Relaxed point defects in Cu2Si2As2SSe (Pm)

Each is one defect in a periodic cell, named by the atoms that it adds and removes. Nearby atoms may have rearranged, and its site needn't be the most stable one. Unless it was free, the lattice is the bulk crystal's, which may come from another functional.

One interstitial H atom (As12Cu12HS6Se6Si12, charge +1), relaxed in r2SCAN:
49
Lattice="-7.6144 3.8061 -5.4744 -7.6354 3.8061 5.4501 7.6249 7.6122 0.0122" pbc="T T T"
As -2.78 9.509 -4.295
Se -6.718 5.733 -4.155
Si -4.748 5.734 -3.057
Si -4.774 9.511 -3.03
Si 2.836 9.514 -3.033
Cu -8.625 5.715 -2.658
Cu -1.012 5.722 -2.655
Cu -1.051 9.483 -2.68
As -4.803 3.827 -1.611
As -4.84 7.612 -1.565
As 2.796 7.616 -1.57
As -4.849 11.396 -1.534
S -1.079 11.395 -1.451
S -1.021 3.827 -1.393
S -8.64 7.618 -1.421
S -1.018 7.616 -1.403
Cu -6.789 4.346 -0.49
Si -2.83 3.827 -0.284
Si -10.442 7.625 -0.294
Si -2.832 7.623 -0.291
Si 4.783 7.61 -0.271
Si -10.47 11.418 -0.304
Si -2.847 11.43 -0.261
Cu -14.359 7.635 -0.154
Cu -6.742 7.587 -0.155
Cu 0.9 7.608 -0.19
Cu 0.879 3.837 -0.135
Cu -6.754 11.425 -0.144
H 1.011 10.772 0.841
As -2.746 1.908 1.165
As -10.403 5.721 1.174
As -2.771 5.719 1.175
As -10.376 9.525 1.159
As -2.773 9.517 1.182
Se 0.881 5.745 1.327
Se -6.734 9.508 1.3
Se -6.755 13.333 1.307
Se -6.772 5.733 1.385
Se 0.891 9.362 1.468
Si -4.761 5.716 2.442
Si -4.785 9.509 2.431
Si 2.955 9.506 2.533
Cu -8.721 5.719 2.848
Cu -1.038 5.714 2.805
Cu -1.101 9.519 2.875
As -4.845 3.821 3.921
As -4.863 7.614 3.904
S -1.036 7.6 4.07
S -1.029 11.426 4.085

One interstitial H atom (As12Cu12HS6Se6Si12, charge -1), relaxed in r2SCAN:
49
Lattice="-7.6144 3.8061 -5.4744 -7.6354 3.8061 5.4501 7.6249 7.6122 0.0122" pbc="T T T"
As -2.754 9.548 -4.298
Se -6.765 5.76 -4.205
Si -4.721 5.267 -3.333
Si -4.738 9.466 -2.998
Si 2.886 9.593 -3.024
Cu -8.624 5.708 -2.666
Cu -1.012 9.544 -2.674
Cu -0.94 5.757 -2.638
As -4.795 7.474 -1.712
As 2.794 7.639 -1.596
As -4.797 11.42 -1.58
As -4.82 3.784 -1.458
S -8.573 7.624 -1.459
S -1.002 3.833 -1.402
S -0.998 7.652 -1.393
S -0.976 11.432 -1.382
Si -2.877 7.635 -0.365
Si -2.801 3.823 -0.254
Si 4.778 7.633 -0.302
Si -10.375 7.67 -0.322
Si -2.803 11.442 -0.288
Si -10.407 11.456 -0.306
Cu 0.922 3.861 -0.162
Cu -6.623 7.626 -0.225
Cu -14.439 7.663 -0.228
Cu 0.92 7.65 -0.156
Cu -6.694 11.447 -0.162
Cu -6.728 3.837 -0.077
As -10.365 5.742 1.14
As -2.755 9.519 1.138
As -10.271 9.571 1.138
As -2.742 1.9 1.182
As -2.746 5.755 1.157
Se 0.935 5.75 1.314
Se -6.714 5.766 1.33
H -12.304 7.764 1.293
Se -6.689 9.518 1.287
Se -6.718 13.358 1.296
Se 0.909 9.524 1.353
Si -4.744 5.721 2.428
Si -4.74 9.536 2.414
Si 2.878 9.535 2.456
Cu -8.658 5.744 2.784
Cu -1.001 5.736 2.778
Cu -1.054 9.507 2.78
As -4.822 3.83 3.912
As -4.803 7.634 3.887
S -0.982 7.63 4.047
S -1.066 11.426 4.005
